Relaxed surfaces of CaSnCl4 (C2/m)

Miller indices refer to the conventional cell with roughly a = 14.9 Å, b = 4.2 Å, c = 7.3 Å, beta = 119.4°. A slab's termination, or an adsorbate's site, needn't be the most stable one. Unless it was free, the lattice is the bulk crystal's, which may come from another functional.

A (100) slab (3 Ca, 12 Cl and 3 Sn atoms), relaxed in r2SCAN+rVV10:
18
Lattice="4.1374 0 0 0 7.2565 0 0 0 29.0816" pbc="T T F"
Cl 0 2.453 7.348
Cl 2.069 6.24 7.397
Ca 0 0.134 8.802
Sn 2.069 3.763 8.813
Cl 2.069 1.277 10.218
Cl 0 5.076 10.257
Cl 0 2.676 13.129
Cl 2.069 6.137 13.096
Sn 0 0.193 14.541
Ca 2.069 3.821 14.541
Cl 2.069 1.505 15.986
Cl 0 4.966 15.952
Cl 0 2.566 18.825
Cl 2.069 6.365 18.864
Ca 0 0.251 20.28
Sn 2.069 3.879 20.269
Cl 2.069 1.402 21.684
Cl 0 5.189 21.734

A (201) slab (10 Ca, 40 Cl and 10 Sn atoms), relaxed in r2SCAN+rVV10 with the first 30 atoms held:
60
Lattice="8.2748 0 0 2.0687 12.1853 0 0 0 31.908" pbc="T T F"
Cl 2.069 3.419 12.416
Cl 6.206 3.419 12.416
Ca 2.069 0.702 12.617
Ca 6.206 0.702 12.617
Cl 4.137 10.171 12.818
Cl 8.275 10.171 12.818
Cl 4.137 6.771 14.184
Cl 8.275 6.771 14.184
Sn 4.137 3.924 14.286
Sn 8.275 3.924 14.286
Cl 4.137 1.078 14.388
Cl 8.275 1.078 14.388
Cl 2.069 9.863 15.753
Cl 6.206 9.863 15.753
Ca 2.069 7.146 15.954
Ca 6.206 7.146 15.954
Cl 2.069 4.43 16.155
Cl 6.206 4.43 16.155
Cl 2.069 1.029 17.52
Cl 6.206 1.029 17.52
Sn 4.137 10.368 17.622
Sn 8.275 10.368 17.622
Cl 4.137 7.522 17.724
Cl 8.275 7.522 17.724
Cl 4.137 4.122 19.09
Cl 8.275 4.122 19.09
Ca 4.137 1.405 19.291
Ca 8.275 1.405 19.291
Cl 2.069 10.874 19.492
Cl 6.206 10.874 19.492
Cl 2.067 6.08 7.313
Cl 6.205 6.328 7.399
Sn 2.064 3.501 7.679
Cl 4.11 9.27 9.003
Cl 8.302 9.27 9.005
Ca 4.217 6.52 9.125
Ca 8.193 6.522 9.125
Cl 3.91 3.798 9.321
Cl 8.496 3.802 9.323
Cl 4.132 0.337 10.821
Cl 8.281 0.35 10.824
Cl 2.068 6.833 10.868
Sn 2.069 9.645 10.88
Cl 6.204 6.827 10.998
Sn 6.205 9.695 10.967
Sn 6.207 4.597 20.941
Cl 6.208 7.466 20.91
Sn 2.069 4.648 21.028
Cl 2.069 7.46 21.04
Cl 2.062 1.757 21.084
Cl 6.212 1.77 21.087
Cl 3.916 10.49 22.585
Cl 8.502 10.494 22.587
Ca 4.22 7.771 22.783
Ca 8.195 7.773 22.783
Cl 4.11 5.023 22.903
Cl 8.303 5.022 22.905
Sn 2.074 10.792 24.229
Cl 6.208 7.965 24.509
Cl 2.07 8.213 24.595

A (100) slab (4 Ca, 16 Cl and 4 Sn atoms), relaxed in r2SCAN+rVV10 with the first 8 atoms held:
24
Lattice="4.1374 0 0 0 7.2565 0 0 0 34.6848" pbc="T T F"
Sn 0 0.193 14.541
Ca 2.069 3.821 14.541
Cl 0 4.969 15.94
Cl 2.069 1.501 15.968
Cl 0 2.577 18.716
Cl 2.069 6.366 18.745
Ca 0 0.257 20.144
Sn 2.069 3.885 20.144
Cl 0 2.453 7.348
Cl 2.069 6.24 7.397
Ca 0 0.134 8.802
Sn 2.069 3.763 8.813
Cl 2.069 1.277 10.218
Cl 0 5.076 10.257
Cl 0 2.676 13.129
Cl 2.069 6.137 13.096
Cl 2.069 1.402 21.556
Cl 0 5.197 21.589
Cl 2.069 6.258 24.428
Cl 0 2.801 24.467
Sn 0 0.315 25.872
Ca 2.069 3.944 25.883
Cl 2.069 1.624 27.337
Cl 0 5.095 27.288
